Relaxed structures: In0.1875Ga0.8125As/In0.6875Al0.3125P on InP(001)

Each layer is strained to the substrate's lattice, and an alloy is one quasirandom cell.

A superlattice of the two layers (Al6As24Ga20In22P24), relaxed in r2SCAN:
96
Lattice="8.3226 0 0 0 8.3226 0 0 0 33.5609" pbc="T T T"
Ga 4.157 0.003 0.746
Ga 0.005 4.157 0.72
Ga 4.157 4.157 0.721
In 0.006 0.004 0.768
As 2.099 4.157 2.101
As 6.225 4.159 2.092
As 2.194 0.002 2.197
As 6.13 0.001 2.186
Ga 2.134 2.1 3.499
Ga 6.189 2.099 3.492
Ga 2.134 6.221 3.494
Ga 6.189 6.221 3.489
As 8.321 2.08 4.743
As -0.001 6.241 4.741
As 4.163 2.093 4.941
As 4.163 6.228 4.939
In -0.001 4.161 6.302
Ga 4.163 4.161 6.307
In -0.001 8.321 6.305
Ga 4.162 8.322 6.322
As 2.188 4.161 7.749
As 2.171 -0.001 7.784
As 6.152 -0.001 7.785
As 6.135 4.161 7.751
Ga 2.134 2.102 9.118
Ga 6.189 2.102 9.119
Ga 2.135 6.22 9.117
Ga 6.189 6.22 9.118
As 0 2.184 10.395
As 0 6.138 10.393
As 4.162 2.084 10.544
As 4.162 6.238 10.542
In -0.001 8.321 11.832
Ga -0.001 4.162 11.875
Ga 4.162 4.162 11.901
Ga 4.162 8.321 11.891
As 2.089 4.163 13.266
As 6.233 4.162 13.268
As 2.162 8.32 13.295
As 6.161 8.321 13.299
Ga 2.113 2.074 14.631
Ga 6.209 2.074 14.637
Ga 2.113 6.248 14.64
Ga 6.209 6.248 14.643
As 0.003 2.066 15.923
As 0.001 6.256 15.934
As 4.157 1.995 16.033
As 4.16 6.327 16.045
In 0.004 0.005 17.527
Al 4.157 0.006 17.508
In 0.005 4.155 17.478
In 4.156 4.155 17.503
P 2.201 0.006 18.892
P 6.122 0.015 18.874
P 6.248 4.147 18.924
P 2.075 4.157 18.944
In 6.204 6.241 20.342
In 2.12 2.082 20.403
In 6.203 2.082 20.396
In 2.122 6.242 20.387
P 8.32 2.072 21.815
P 8.303 6.254 21.765
P 4.164 2.186 21.935
P 4.186 6.136 21.885
In 8.296 8.303 23.25
Al 4.18 4.184 23.264
In 8.298 4.185 23.256
In 4.185 8.302 23.251
P 2.191 4.269 24.596
P 6.241 0 24.747
P 6.125 4.165 24.687
P 2.078 8.219 24.653
In 2.118 2.086 25.956
Al 6.207 2.08 25.963
Al 2.115 6.243 25.951
Al 6.209 6.245 25.957
P -0.001 6.223 27.133
P 8.219 2.099 27.226
P 4.268 1.974 27.347
P 4.164 6.351 27.254
In 4.182 4.186 28.642
In 8.303 8.298 28.635
In 8.3 4.186 28.667
Al 4.183 8.302 28.677
P 2.174 8.319 30.001
P 6.149 8.299 30.048
P 2.094 4.163 30.07
P 6.226 4.181 30.121
In 2.113 2.072 31.51
In 6.211 2.07 31.525
In 2.114 6.248 31.517
In 6.212 6.25 31.569
P 4.157 2.071 33.04
P 0.005 2.162 32.95
P 0.014 6.159 32.969
P 4.149 6.25 33.058
